Relaxed structures: amorphous Zr0.8La0.2O1.16N0.5 on 4H-SiC

The learned potential PET-MAD made the insulator by melting and quenching. DFT then relaxed each cell, the stacks only partly.

A periodic stack with two interfaces, and hydrogen caps where the channel is cut (C120H24La7N21O49Si120Zr29), relaxed in r2SCAN:
370
Lattice="9.2284 5.328 0 -9.2284 5.328 0 0 0 44.331" pbc="T T T"
Si -4.613 2.68 0.004
Si 4.624 2.68 0.035
Si -9.209 5.317 -0.003
Si -6.154 5.323 0.005
Si -1.53 2.622 0.067
Si 1.565 2.626 0.105
C -4.615 4.437 0.632
C -1.546 4.42 0.589
C 1.556 4.423 0.625
C 4.622 4.456 0.607
C 7.695 4.465 0.616
C -0.022 7.042 0.551
C 3.067 7.1 0.584
C 6.14 7.104 0.638
C 1.531 9.73 0.596
C 0.014 1.753 0.664
C -6.126 7.095 0.668
C -3.079 7.123 0.659
Si 0.001 1.766 2.536
Si -4.614 4.439 2.51
Si -1.54 4.44 2.5
Si 1.541 4.442 2.518
Si 4.619 4.444 2.506
Si 7.689 4.447 2.504
Si -6.142 7.1 2.533
Si -3.077 7.107 2.52
Si -0.006 7.087 2.481
Si 3.073 7.105 2.495
Si 6.148 7.101 2.518
Si 1.536 9.757 2.499
C -1.538 0.888 3.142
C 1.538 0.888 3.142
C -6.152 3.552 3.142
C -3.076 3.552 3.142
C 0 3.552 3.142
C 3.076 3.552 3.142
C 6.152 3.552 3.142
C -4.614 6.216 3.142
C -1.538 6.216 3.142
C 1.538 6.216 3.142
C 4.614 6.216 3.142
C 0 8.88 3.142
Si -1.538 0.888 5.036
Si 1.538 0.888 5.036
Si -6.152 3.552 5.036
Si -3.076 3.552 5.036
Si 0 3.552 5.036
Si 3.076 3.552 5.036
Si 6.152 3.552 5.036
Si -4.614 6.216 5.036
Si -1.538 6.216 5.036
Si 1.538 6.216 5.036
Si 4.614 6.216 5.036
Si 0 8.88 5.036
C -3.076 1.776 5.666
C 0 1.776 5.666
C 3.076 1.776 5.666
C -7.69 4.44 5.666
C -4.614 4.44 5.666
C -1.538 4.44 5.666
C 1.538 4.44 5.666
C 4.614 4.44 5.666
C 7.69 4.44 5.666
C -3.076 7.104 5.666
C 0 7.104 5.666
C 3.076 7.104 5.666
Si -3.076 1.776 7.554
Si 0 1.776 7.554
Si 3.076 1.776 7.554
Si -7.69 4.44 7.554
Si -4.614 4.44 7.554
Si -1.538 4.44 7.554
Si 1.538 4.44 7.554
Si 4.614 4.44 7.554
Si 7.69 4.44 7.554
Si -3.076 7.104 7.554
Si 0 7.104 7.554
Si 3.076 7.104 7.554
C 0 0 8.178
C -4.614 2.664 8.178
C -1.538 2.664 8.178
C 1.538 2.664 8.178
C 4.614 2.664 8.178
C -6.152 5.328 8.178
C -3.076 5.328 8.178
C 0 5.328 8.178
C 3.076 5.328 8.178
C 6.152 5.328 8.178
C -1.538 7.992 8.178
C 1.538 7.992 8.178
Si 0 0 10.071
Si -4.614 2.664 10.071
Si -1.538 2.664 10.071
Si 1.538 2.664 10.071
Si 4.614 2.664 10.071
Si -6.152 5.328 10.071
Si -3.076 5.328 10.071
Si 0 5.328 10.071
Si 3.076 5.328 10.071
Si 6.152 5.328 10.071
Si -1.538 7.992 10.071
Si 1.538 7.992 10.071
C -3.076 1.776 10.702
C 0 1.776 10.702
C 3.076 1.776 10.702
C -7.69 4.44 10.702
C -4.614 4.44 10.702
C -1.538 4.44 10.702
C 1.538 4.44 10.702
C 4.614 4.44 10.702
C 7.69 4.44 10.702
C -3.076 7.104 10.702
C 0 7.104 10.702
C 3.076 7.104 10.702
H -3.076 1.776 11.772
H 0 1.776 11.772
H 3.076 1.776 11.772
H -7.69 4.44 11.772
H -4.614 4.44 11.772
H -1.538 4.44 11.772
H 1.538 4.44 11.772
H 4.614 4.44 11.772
H 7.69 4.44 11.772
H -3.076 7.104 11.772
H 0 7.104 11.772
H 3.076 7.104 11.772
H -3.076 1.776 15.632
H 0 1.776 15.632
H 3.076 1.776 15.632
H -7.69 4.44 15.632
H -4.614 4.44 15.632
H -1.538 4.44 15.632
H 1.538 4.44 15.632
H 4.614 4.44 15.632
H 7.69 4.44 15.632
H -3.076 7.104 15.632
H 0 7.104 15.632
H 3.076 7.104 15.632
C -3.076 1.776 16.702
C 0 1.776 16.702
C 3.076 1.776 16.702
C -7.69 4.44 16.702
C -4.614 4.44 16.702
C -1.538 4.44 16.702
C 1.538 4.44 16.702
C 4.614 4.44 16.702
C 7.69 4.44 16.702
C -3.076 7.104 16.702
C 0 7.104 16.702
C 3.076 7.104 16.702
Si 0 0 17.333
Si -4.614 2.664 17.333
Si -1.538 2.664 17.333
Si 1.538 2.664 17.333
Si 4.614 2.664 17.333
Si -6.152 5.328 17.333
Si -3.076 5.328 17.333
Si 0 5.328 17.333
Si 3.076 5.328 17.333
Si 6.152 5.328 17.333
Si -1.538 7.992 17.333
Si 1.538 7.992 17.333
C 0 0 19.227
C -4.614 2.664 19.227
C -1.538 2.664 19.227
C 1.538 2.664 19.227
C 4.614 2.664 19.227
C -6.152 5.328 19.227
C -3.076 5.328 19.227
C 0 5.328 19.227
C 3.076 5.328 19.227
C 6.152 5.328 19.227
C -1.538 7.992 19.227
C 1.538 7.992 19.227
Si -3.076 1.776 19.85
Si 0 1.776 19.85
Si 3.076 1.776 19.85
Si -7.69 4.44 19.85
Si -4.614 4.44 19.85
Si -1.538 4.44 19.85
Si 1.538 4.44 19.85
Si 4.614 4.44 19.85
Si 7.69 4.44 19.85
Si -3.076 7.104 19.85
Si 0 7.104 19.85
Si 3.076 7.104 19.85
C -3.076 1.776 21.738
C 0 1.776 21.738
C 3.076 1.776 21.738
C -7.69 4.44 21.738
C -4.614 4.44 21.738
C -1.538 4.44 21.738
C 1.538 4.44 21.738
C 4.614 4.44 21.738
C 7.69 4.44 21.738
C -3.076 7.104 21.738
C 0 7.104 21.738
C 3.076 7.104 21.738
Si -1.538 0.888 22.369
Si 1.538 0.888 22.369
Si -6.152 3.552 22.369
Si -3.076 3.552 22.369
Si 0 3.552 22.369
Si 3.076 3.552 22.369
Si 6.152 3.552 22.369
Si -4.614 6.216 22.369
Si -1.538 6.216 22.369
Si 1.538 6.216 22.369
Si 4.614 6.216 22.369
Si 0 8.88 22.369
C -1.538 0.888 24.262
C 1.538 0.888 24.262
C -6.152 3.552 24.262
C -3.076 3.552 24.262
C 0 3.552 24.262
C 3.076 3.552 24.262
C 6.152 3.552 24.262
C -4.614 6.216 24.262
C -1.538 6.216 24.262
C 1.538 6.216 24.262
C 4.614 6.216 24.262
C 0 8.88 24.262
Si -3.071 1.777 24.892
Si 0 1.772 24.907
Si -4.614 4.445 24.884
Si -1.543 4.438 24.88
Si 1.544 4.444 24.896
Si 4.622 4.433 24.912
Si 7.692 4.447 24.892
Si -6.154 7.102 24.889
Si -3.079 7.098 24.878
Si 0 7.109 24.89
Si 3.074 7.107 24.891
Si 1.533 9.765 24.9
C -3.065 1.794 26.779
C 0.002 1.778 26.806
C -1.547 4.442 26.77
C 4.645 4.417 26.831
C -4.613 4.457 26.774
C 1.554 4.465 26.801
C 7.691 4.459 26.77
C -6.162 7.095 26.772
C -3.083 7.082 26.75
C -0.015 7.119 26.793
C 3.078 7.121 26.776
C 1.525 9.759 26.801
Si -0.023 5.337 27.34
Si -4.602 2.683 27.376
Si -1.528 2.681 27.421
Si 1.546 2.673 27.413
Si -6.165 5.315 27.375
Si -3.075 5.327 27.395
Si 3.137 5.357 27.431
Si 6.178 5.358 27.418
Si -4.612 7.927 27.426
Si -1.589 8.009 27.358
Si 1.533 7.989 27.428
Si 9.219 5.325 27.472
O -4.632 2.746 28.994
O -6.199 5.303 29.04
O -0.074 5.272 29.004
O -4.575 7.709 29.049
O -1.713 8.066 28.976
O -1.511 2.745 29.077
N 1.58 2.734 29.141
O -3.062 5.27 29.079
O 6.268 5.477 29.071
O 1.491 7.965 29.114
N 3.207 5.465 29.151
N -0.014 10.635 29.223
Zr 1.558 4.6 30.011
Zr 1.571 1.07 30.232
Zr 3.29 7.295 30.318
Zr -0.304 8.626 30.305
Zr -1.608 1.121 30.442
La 5.284 3.885 30.588
Zr -1.652 4.753 30.585
Zr -4.686 5.466 30.557
O -0.883 6.718 31.118
O -5.371 3.737 31.415
O 7.535 4.501 31.358
O 0.151 4.361 31.549
N -5.943 6.713 31.487
N 2.213 5.967 31.611
O 4.826 6.545 31.627
N -2.095 2.85 31.671
N 0.176 1.273 31.751
O 0.887 8.569 31.931
N -3.161 5.344 32.042
Zr -3.85 3.172 32.691
O 4.189 3.826 32.707
Zr 0.462 6.447 32.673
Zr -0.418 2.847 32.961
Zr 3.574 5.696 33.143
Zr 3.227 1.928 33.413
La 0.063 10.097 33.513
O 1.53 3.006 33.862
O -0.865 7.675 33.892
N -0.447 4.978 34.125
Zr -2.427 5.833 34.193
O -1.135 1.451 34.301
O -7.006 5.699 34.337
N 4.665 7.206 34.303
N 1.806 6.661 34.431
O -2.979 3.945 34.486
O -4.255 7.171 34.637
O 3.207 4.631 35.139
Zr 1.063 4.33 35.41
Zr -2.74 1.83 35.525
Zr 0.087 7.322 35.675
Zr 3.446 6.635 35.947
Zr 4.795 3.531 35.973
N 5.597 5.426 36.073
O -1.804 6.602 36.105
O 0.182 9.225 36.287
O -0.127 3.253 36.674
La -6.866 5.576 36.669
O 1.056 5.868 36.891
O 2.959 2.74 36.98
N 2.818 8.128 37.293
N -3.252 2.563 37.472
O -4.79 5.2 37.468
N 7.887 6.04 37.719
N 5.434 3.394 37.916
O 3.624 5.561 37.867
Zr -1.194 2.744 38.241
La -2.89 6.339 38.165
Zr 5.946 5.574 38.341
Zr -0.342 9.685 38.387
Zr -4.839 3.419 38.454
Zr 1.887 6.648 38.64
Zr 3.479 3.63 38.77
O -7.867 5.092 38.89
O 0.162 7.639 39.104
O -1.707 4.558 39.174
O 1.76 4.857 39.735
O 3.212 7.506 40.018
N 7.627 4.564 40.084
O 6.074 7.051 40.129
O -4.762 4.709 40.182
O 4.702 4.721 40.162
O -0.273 2.405 40.269
O 2.874 2.407 40.3
O -3.043 7.132 40.353
La -7.229 4.175 41.148
Zr 1.27 3.424 41.151
La -2.625 3.831 41.256
La -0.616 6.766 41.317
Zr -1.329 0.822 41.404
Zr 6.194 3.607 41.37
Zr 4.375 6.339 41.445
Zr -4.761 6.314 41.546
N 6.134 5.462 42.517
O 0.04 0.038 42.647
O 0.087 4.942 42.573
O 3.105 5.341 42.646
N -6.145 5.409 42.647
N -3.172 5.526 42.619
O 1.388 7.853 42.613
N -1.65 8.173 42.634
O 4.651 2.752 42.694
O 4.646 7.97 42.664
O -1.482 2.475 42.758
O 1.581 2.57 42.816
Si 0.014 5.218 44.266
Si 3.079 5.317 44.31
Si -3.098 5.366 44.313
Si 6.157 5.353 44.279
Si 1.503 7.943 44.267
Si -1.563 8.015 44.318

A periodic stack with two interfaces, and hydrogen caps where the channel is cut (C120H24La7N21O49Si120Zr29), relaxed in r2SCAN:
370
Lattice="9.2284 5.328 0 -9.2284 5.328 0 0 0 44.7664" pbc="T T T"
Si -0.073 0.084 0.011
Si -1.52 2.72 0.035
Si -3.089 5.326 0.04
Si 3.057 5.3 0.023
Si -0.058 5.365 0.021
Si -1.473 8.087 0.046
Si 1.518 7.985 0.075
C -3.056 1.782 0.611
C 0.011 1.826 0.641
C -4.639 4.448 0.615
C 4.6 4.432 0.594
C 1.506 4.45 0.593
C -6.155 7.092 0.565
C -3.049 7.136 0.569
C 3.087 7.1 0.612
C 1.484 9.788 0.576
C -1.558 4.463 0.673
C 7.658 4.502 0.658
C -0.003 7.118 0.681
Si -3.072 1.774 2.505
Si 0.006 1.784 2.521
Si -7.701 4.448 2.495
Si -4.622 4.441 2.504
Si -1.542 4.442 2.536
Si 1.532 4.438 2.505
Si 4.615 4.436 2.499
Si 7.682 4.454 2.526
Si -6.151 7.098 2.478
Si -3.073 7.111 2.492
Si -0.002 7.104 2.541
Si 3.082 7.1 2.515
C -1.538 0.888 3.142
C 1.538 0.888 3.142
C -6.152 3.552 3.142
C -3.076 3.552 3.142
C 0 3.552 3.142
C 3.076 3.552 3.142
C 6.152 3.552 3.142
C -4.614 6.216 3.142
C -1.538 6.216 3.142
C 1.538 6.216 3.142
C 4.614 6.216 3.142
C 0 8.88 3.142
Si -1.538 0.888 5.036
Si 1.538 0.888 5.036
Si -6.152 3.552 5.036
Si -3.076 3.552 5.036
Si 0 3.552 5.036
Si 3.076 3.552 5.036
Si 6.152 3.552 5.036
Si -4.614 6.216 5.036
Si -1.538 6.216 5.036
Si 1.538 6.216 5.036
Si 4.614 6.216 5.036
Si 0 8.88 5.036
C -3.076 1.776 5.666
C 0 1.776 5.666
C 3.076 1.776 5.666
C -7.69 4.44 5.666
C -4.614 4.44 5.666
C -1.538 4.44 5.666
C 1.538 4.44 5.666
C 4.614 4.44 5.666
C 7.69 4.44 5.666
C -3.076 7.104 5.666
C 0 7.104 5.666
C 3.076 7.104 5.666
Si -3.076 1.776 7.554
Si 0 1.776 7.554
Si 3.076 1.776 7.554
Si -7.69 4.44 7.554
Si -4.614 4.44 7.554
Si -1.538 4.44 7.554
Si 1.538 4.44 7.554
Si 4.614 4.44 7.554
Si 7.69 4.44 7.554
Si -3.076 7.104 7.554
Si 0 7.104 7.554
Si 3.076 7.104 7.554
C 0 0 8.178
C -4.614 2.664 8.178
C -1.538 2.664 8.178
C 1.538 2.664 8.178
C 4.614 2.664 8.178
C -6.152 5.328 8.178
C -3.076 5.328 8.178
C 0 5.328 8.178
C 3.076 5.328 8.178
C 6.152 5.328 8.178
C -1.538 7.992 8.178
C 1.538 7.992 8.178
Si 0 0 10.071
Si -4.614 2.664 10.071
Si -1.538 2.664 10.071
Si 1.538 2.664 10.071
Si 4.614 2.664 10.071
Si -6.152 5.328 10.071
Si -3.076 5.328 10.071
Si 0 5.328 10.071
Si 3.076 5.328 10.071
Si 6.152 5.328 10.071
Si -1.538 7.992 10.071
Si 1.538 7.992 10.071
C -3.076 1.776 10.702
C 0 1.776 10.702
C 3.076 1.776 10.702
C -7.69 4.44 10.702
C -4.614 4.44 10.702
C -1.538 4.44 10.702
C 1.538 4.44 10.702
C 4.614 4.44 10.702
C 7.69 4.44 10.702
C -3.076 7.104 10.702
C 0 7.104 10.702
C 3.076 7.104 10.702
H -3.076 1.776 11.772
H 0 1.776 11.772
H 3.076 1.776 11.772
H -7.69 4.44 11.772
H -4.614 4.44 11.772
H -1.538 4.44 11.772
H 1.538 4.44 11.772
H 4.614 4.44 11.772
H 7.69 4.44 11.772
H -3.076 7.104 11.772
H 0 7.104 11.772
H 3.076 7.104 11.772
H -3.076 1.776 15.632
H 0 1.776 15.632
H 3.076 1.776 15.632
H -7.69 4.44 15.632
H -4.614 4.44 15.632
H -1.538 4.44 15.632
H 1.538 4.44 15.632
H 4.614 4.44 15.632
H 7.69 4.44 15.632
H -3.076 7.104 15.632
H 0 7.104 15.632
H 3.076 7.104 15.632
C -3.076 1.776 16.702
C 0 1.776 16.702
C 3.076 1.776 16.702
C -7.69 4.44 16.702
C -4.614 4.44 16.702
C -1.538 4.44 16.702
C 1.538 4.44 16.702
C 4.614 4.44 16.702
C 7.69 4.44 16.702
C -3.076 7.104 16.702
C 0 7.104 16.702
C 3.076 7.104 16.702
Si 0 0 17.333
Si -4.614 2.664 17.333
Si -1.538 2.664 17.333
Si 1.538 2.664 17.333
Si 4.614 2.664 17.333
Si -6.152 5.328 17.333
Si -3.076 5.328 17.333
Si 0 5.328 17.333
Si 3.076 5.328 17.333
Si 6.152 5.328 17.333
Si -1.538 7.992 17.333
Si 1.538 7.992 17.333
C 0 0 19.227
C -4.614 2.664 19.227
C -1.538 2.664 19.227
C 1.538 2.664 19.227
C 4.614 2.664 19.227
C -6.152 5.328 19.227
C -3.076 5.328 19.227
C 0 5.328 19.227
C 3.076 5.328 19.227
C 6.152 5.328 19.227
C -1.538 7.992 19.227
C 1.538 7.992 19.227
Si -3.076 1.776 19.85
Si 0 1.776 19.85
Si 3.076 1.776 19.85
Si -7.69 4.44 19.85
Si -4.614 4.44 19.85
Si -1.538 4.44 19.85
Si 1.538 4.44 19.85
Si 4.614 4.44 19.85
Si 7.69 4.44 19.85
Si -3.076 7.104 19.85
Si 0 7.104 19.85
Si 3.076 7.104 19.85
C -3.076 1.776 21.738
C 0 1.776 21.738
C 3.076 1.776 21.738
C -7.69 4.44 21.738
C -4.614 4.44 21.738
C -1.538 4.44 21.738
C 1.538 4.44 21.738
C 4.614 4.44 21.738
C 7.69 4.44 21.738
C -3.076 7.104 21.738
C 0 7.104 21.738
C 3.076 7.104 21.738
Si -1.538 0.888 22.369
Si 1.538 0.888 22.369
Si -6.152 3.552 22.369
Si -3.076 3.552 22.369
Si 0 3.552 22.369
Si 3.076 3.552 22.369
Si 6.152 3.552 22.369
Si -4.614 6.216 22.369
Si -1.538 6.216 22.369
Si 1.538 6.216 22.369
Si 4.614 6.216 22.369
Si 0 8.88 22.369
C -1.538 0.888 24.262
C 1.538 0.888 24.262
C -6.152 3.552 24.262
C -3.076 3.552 24.262
C 0 3.552 24.262
C 3.076 3.552 24.262
C 6.152 3.552 24.262
C -4.614 6.216 24.262
C -1.538 6.216 24.262
C 1.538 6.216 24.262
C 4.614 6.216 24.262
C 0 8.88 24.262
Si 0.003 1.771 24.89
Si -4.621 4.434 24.904
Si -1.532 4.439 24.881
Si 1.544 4.444 24.88
Si 4.619 4.434 24.911
Si -6.146 7.096 24.88
Si -3.077 7.102 24.893
Si 0.004 7.103 24.897
Si 3.077 7.102 24.9
Si 6.149 7.102 24.898
Si -1.54 9.758 24.902
Si 1.539 9.759 24.902
C -6.144 7.074 26.744
C 0.013 1.758 26.787
C -4.627 4.415 26.8
C -1.515 4.433 26.766
C 1.562 4.442 26.762
C 4.633 4.414 26.83
C -3.071 7.076 26.771
C 0.019 7.092 26.796
C 3.086 7.088 26.792
C 6.157 7.095 26.797
C -1.537 9.731 26.81
C 1.54 9.733 26.803
Si 1.578 2.659 27.328
Si -1.532 2.672 27.368
Si -6.168 5.316 27.429
Si -3.076 5.288 27.37
Si 0.027 5.314 27.382
Si 3.1 5.322 27.419
Si 6.175 5.32 27.423
Si -4.619 7.923 27.445
Si -1.538 7.933 27.424
Si 1.562 7.963 27.446
Si 0.011 10.617 27.4
Si 4.613 7.974 27.455
O -1.544 2.669 29.022
O 1.709 2.768 28.953
O -3.059 5.249 28.981
O 0.143 5.324 29.039
O -0.087 10.603 29.048
O 3.18 5.341 29.091
O -6.321 5.388 29.05
O 6.24 5.377 29.113
O -1.51 7.744 29.079
O 1.594 7.861 29.119
O 4.518 7.893 29.09
N -4.629 7.814 29.161
Zr -1.294 1.075 30.105
Zr 4.677 4.246 30.253
Zr -3.146 6.661 30.333
Zr 1.072 4.099 30.444
Zr -6.557 6.75 30.497
Zr 0.006 7.133 30.464
Zr 3.227 7.272 30.512
O 0.438 2.052 30.852
N 2.912 3.484 31.304
O -3.112 8.602 31.287
O -4.746 6.093 31.439
N 1.625 6.095 31.375
N -1.447 6.053 31.472
N 4.424 5.828 31.856
O 0.208 8.544 31.923
N -1.707 1.079 32.231
N 3.408 8.378 32.306
N -7.225 5.913 32.394
O 0.512 3.916 32.579
Zr 2.788 4.871 32.825
Zr 0.29 1.805 32.921
O -3.307 3.99 32.9
Zr 5.592 7.311 32.868
La -1.766 9.302 32.929
Zr -5.484 5.075 33.014
Zr -1.44 4.766 33.071
Zr 1.571 7.984 33.409
O 1.766 6.163 34.168
O -1.074 2.914 34.306
O -1.653 5.903 34.593
O 3.082 3.818 34.829
O -5.109 6.077 34.792
O 5.331 6.953 34.787
O -2.923 8.649 34.809
N -0.092 8.602 34.8
N 0.899 1.104 34.96
N 2.659 8.961 35.094
Zr 2.863 1.875 35.756
Zr -1.502 7.497 35.757
Zr -4.991 2.916 36.02
Zr 0.882 10.029 36.014
Zr -0.661 2.209 36.087
La 5.128 4.534 36.282
La 1.584 5.304 36.306
O 3.627 6.452 36.766
O 8.186 5.668 36.89
O 0.991 3.06 36.957
O -0.345 6.233 36.992
O -2.1 3.17 37.188
N -6.999 5.854 37.36
N 3.88 2.717 37.65
N -2.26 8.318 37.664
O -5.163 3.364 38.051
O 5.621 5.698 38.414
N 0.427 9.081 38.54
Zr 7.506 4.761 38.649
O 1.85 6.234 38.688
Zr 2.042 2.353 38.82
Zr -0.075 7.086 38.829
Zr -6.915 4.538 38.861
Zr 3.829 6.767 38.878
Zr -3.683 7.35 38.884
Zr -1.634 3.831 38.991
N -2.072 5.793 39.378
O 0.27 3.48 39.547
N -7.331 6.052 40.169
O -3.099 8.751 40.267
O -2.548 2.721 40.421
O 2.931 3.343 40.527
O 8.073 5.432 40.492
O -4.563 6.405 40.545
O 3.075 8.389 40.485
O 3.938 5.897 40.715
O 0.149 7.074 40.83
La -4.126 4.274 41.391
La 1.066 4.556 41.528
Zr 4.815 4.224 41.69
La 0.635 9.477 41.658
La -2.052 6.847 41.841
Zr -6.234 6.889 41.867
Zr -1.92 1.282 41.972
Zr 3.169 7.162 42.191
N -6.269 5.192 42.927
N 6.065 5.323 42.939
N -4.605 7.984 42.938
O 1.59 2.702 43.05
N 4.719 7.928 43.032
O -0.293 0.308 43.135
O 3.038 5.253 43.091
O -1.44 2.788 43.158
O -3.079 5.268 43.172
O -0.199 5.437 43.161
O 1.557 7.867 43.193
O -1.201 8.319 43.209
Si -6.184 5.292 44.645
Si 1.54 2.672 44.724
Si 6.12 5.335 44.702
Si -4.613 7.982 44.674
Si -4.575 2.678 44.756
